Relaxed crystal structures

PbV2O7 (P21), relaxed in r2SCAN+U:
{"group": "P2_1", "cell": {"a": 5.264, "b": 8.424, "c": 8.04, "beta": 106.34}, "sites": [["Pb", "2a", 0.219, 0.25, 0.232], ["V", "2a", 0.7867, 0.4934, 0.3916], ["V", "2a", 0.59, 0.0738, 0.9918], ["O", "2a", 0.3842, 0.061, 0.1215], ["O", "2a", 0.8248, 0.2129, 0.0658], ["O", "2a", 0.6063, 0.3278, 0.3902], ["O", "2a", 0.0741, 0.4467, 0.345], ["O", "2a", 0.2781, 0.3938, 0.0192], ["O", "2a", 0.1425, 0.0905, 0.4171], ["O", "2a", 0.5929, 0.6151, 0.2255]]}

PbVO4 (I41/a), relaxed in r2SCAN+U:
{"group": "I4_1/a", "origin": 2, "cell": {"a": 5.09, "c": 11.591}, "sites": [["Pb", "4a", 0, 0.25, 0.125], ["V", "4b", 0, 0.25, 0.625], ["O", "16f", 0.1461, 0.0029, 0.7047]]}

Ag2V2O7 (C2/c), relaxed in r2SCAN+U:
{"group": "C2/c", "cell": {"a": 8.241, "b": 8.697, "c": 10.38, "beta": 113.68}, "sites": [["Ag", "8f", 0.2957, 0.0613, 0.5113], ["V", "8f", 0.2143, 0.7751, 0.2828], ["O", "4e", 0, 0.1505, 0.75], ["O", "8f", 0.265, 0.8988, 0.6476], ["O", "8f", 0.3656, 0.8963, 0.394], ["O", "8f", 0.2411, 0.7557, 0.1242]]}

Ag3V2O8 (P-1), relaxed in r2SCAN+U:
{"group": "P-1", "cell": {"a": 5.33, "b": 5.749, "c": 6.923, "alpha": 70.52, "beta": 86.76, "gamma": 69.06}, "sites": [["Ag", "1a", 0, 0, 0], ["Ag", "2i", 0.2625, 0.2375, 0.3156], ["V", "2i", 0.3801, 0.3347, 0.7847], ["O", "2i", 0.8102, 0.3553, 0.3323], ["O", "2i", 0.3043, 0.6628, 0.1549], ["O", "2i", 0.2319, 0.2032, 0.0149], ["O", "2i", 0.3852, 0.1556, 0.6293]]}

CoVO4 (C2/m), relaxed in r2SCAN+U:
{"group": "C2/m", "cell": {"a": 9.533, "b": 8.553, "c": 6.746, "beta": 108.51}, "sites": [["Co", "4g", 0.5, 0.1733, 0], ["Co", "4i", 0.8025, 0.5, 0.653], ["V", "4h", 0.5, 0.2496, 0.5], ["V", "4i", 0.7265, 0.5, 0.1102], ["O", "8j", 0.5448, 0.1516, 0.292], ["O", "4i", 0.8621, 0.5, 0.9576], ["O", "8j", 0.6341, 0.3351, 1.0315], ["O", "4i", 0.295, 0, 0.3741], ["O", "8j", 0.6499, 0.3534, 0.6157]]}

CoVO4 (Cc), relaxed in r2SCAN+U:
{"group": "Cc", "cell": {"a": 5.613, "b": 8.893, "c": 5.336, "beta": 122.78}, "sites": [["Co", "4a", 0.5, 0.1199, 0], ["V", "4a", 1.0028, 0.1238, 0.0409], ["O", "4a", 0.1484, 0.9747, 0.3071], ["O", "4a", 0.8316, 0.2836, 0.6794], ["O", "4a", 0.6634, 0.9733, 0.3011], ["O", "4a", 0.3526, 0.2715, 0.6984]]}
